Relaxed point defects in Ni7ZnP2 (I4/mmm)

Each is one defect in a periodic cell, named by the atoms that it adds and removes. Nearby atoms may have rearranged, and its site needn't be the most stable one. Unless it was free, the lattice is the bulk crystal's, which may come from another functional.

One Zn vacancy (Ni63P18Zn8, net moment 2.5 μB), relaxed in r2SCAN:
89
Lattice="10.8168 0 0 -5.4084 -5.4084 8.756 0 -21.6336 17.512" pbc="T T T"
Ni 3.608 0.001 0
Ni -0.005 -1.803 1.767
Ni 3.622 -1.807 1.764
Ni 7.21 -1.798 1.76
P 0.002 -3.606 3.003
P 3.618 -3.605 3.002
P 7.213 -3.604 2.981
Ni 0.004 -5.404 4.378
Ni 3.604 -5.403 4.375
Ni 1.807 -3.601 4.378
Ni 5.414 -3.601 4.369
Ni 9.014 -3.604 4.374
P 5.411 -5.406 5.747
P 1.802 -5.407 5.753
P 9.019 -5.407 5.753
Ni 1.802 -7.206 6.996
Ni 5.404 -7.211 6.989
Ni 9.031 -7.216 6.991
Ni 0.004 -5.413 6.996
Ni 3.606 -5.413 6.989
Ni 7.215 -5.407 6.987
Zn 3.584 -10.796 8.756
Zn 7.215 -10.812 8.756
Ni -1.772 -9.038 8.756
Ni 5.401 -9.011 8.756
Zn -3.598 -7.218 8.756
Zn 0.021 -7.232 8.756
Zn 3.593 -7.223 8.756
Ni 1.805 -5.416 8.756
Ni 0.001 -12.585 10.511
Ni 3.601 -12.603 10.52
Ni 7.217 -12.615 10.524
Ni -1.768 -10.816 10.511
Ni 1.762 -10.814 10.488
Ni 5.404 -10.813 10.516
Ni 0.003 -9.054 10.488
Ni -3.597 -9.014 10.53
Ni 3.611 -9.015 10.516
P -1.801 -12.618 11.767
P 1.803 -12.607 11.758
P 5.41 -12.615 11.759
Ni 0.004 -16.221 13.134
Ni 3.604 -16.22 13.136
Ni 7.216 -16.219 13.142
Ni -1.803 -14.421 13.138
Ni 1.807 -14.418 13.134
Ni 5.414 -14.418 13.142
Ni -3.604 -12.62 13.138
Ni 0.005 -12.621 13.131
Ni 3.607 -12.619 13.134
Ni 1.808 -10.811 13.125
P 0.002 -14.423 14.509
P 3.618 -14.422 14.51
P 7.213 -14.421 14.531
Ni 1.808 -18.024 15.744
Ni 9.01 -18.011 15.747
Ni 1.811 -14.423 15.738
Ni 5.409 -17.993 15.757
Ni -0.004 -16.221 15.752
Ni 3.64 -16.225 15.757
Ni 7.171 -16.222 15.78
Ni 5.412 -14.463 15.78
Ni -1.797 -14.423 15.752
Ni 0.004 -21.629 17.512
Zn -1.809 -19.823 17.512
Zn 1.811 -19.823 17.512
Zn 5.414 -19.827 17.512
Ni -3.63 -17.997 17.512
Ni 0.001 -18.025 17.512
Ni 3.631 -18.002 17.512
Ni 5.407 -16.227 17.512
Ni -1.803 -21.638 19.279
Ni 1.806 -21.633 19.28
Ni 5.412 -21.638 19.272
Ni -3.606 -19.823 19.286
Ni 0.001 -19.827 19.28
Ni 3.61 -19.826 19.28
P -3.606 -21.632 20.515
P 0.003 -21.631 20.521
P 3.61 -21.632 20.515
Ni 0.005 -23.438 21.892
Ni 3.607 -23.436 21.89
Ni 7.213 -23.437 21.886
P -1.801 -23.435 23.257
P 1.803 -23.424 23.266
P 5.41 -23.432 23.265
Ni -1.798 -25.234 24.5
Ni 1.802 -25.231 24.494
Ni 5.409 -25.236 24.499
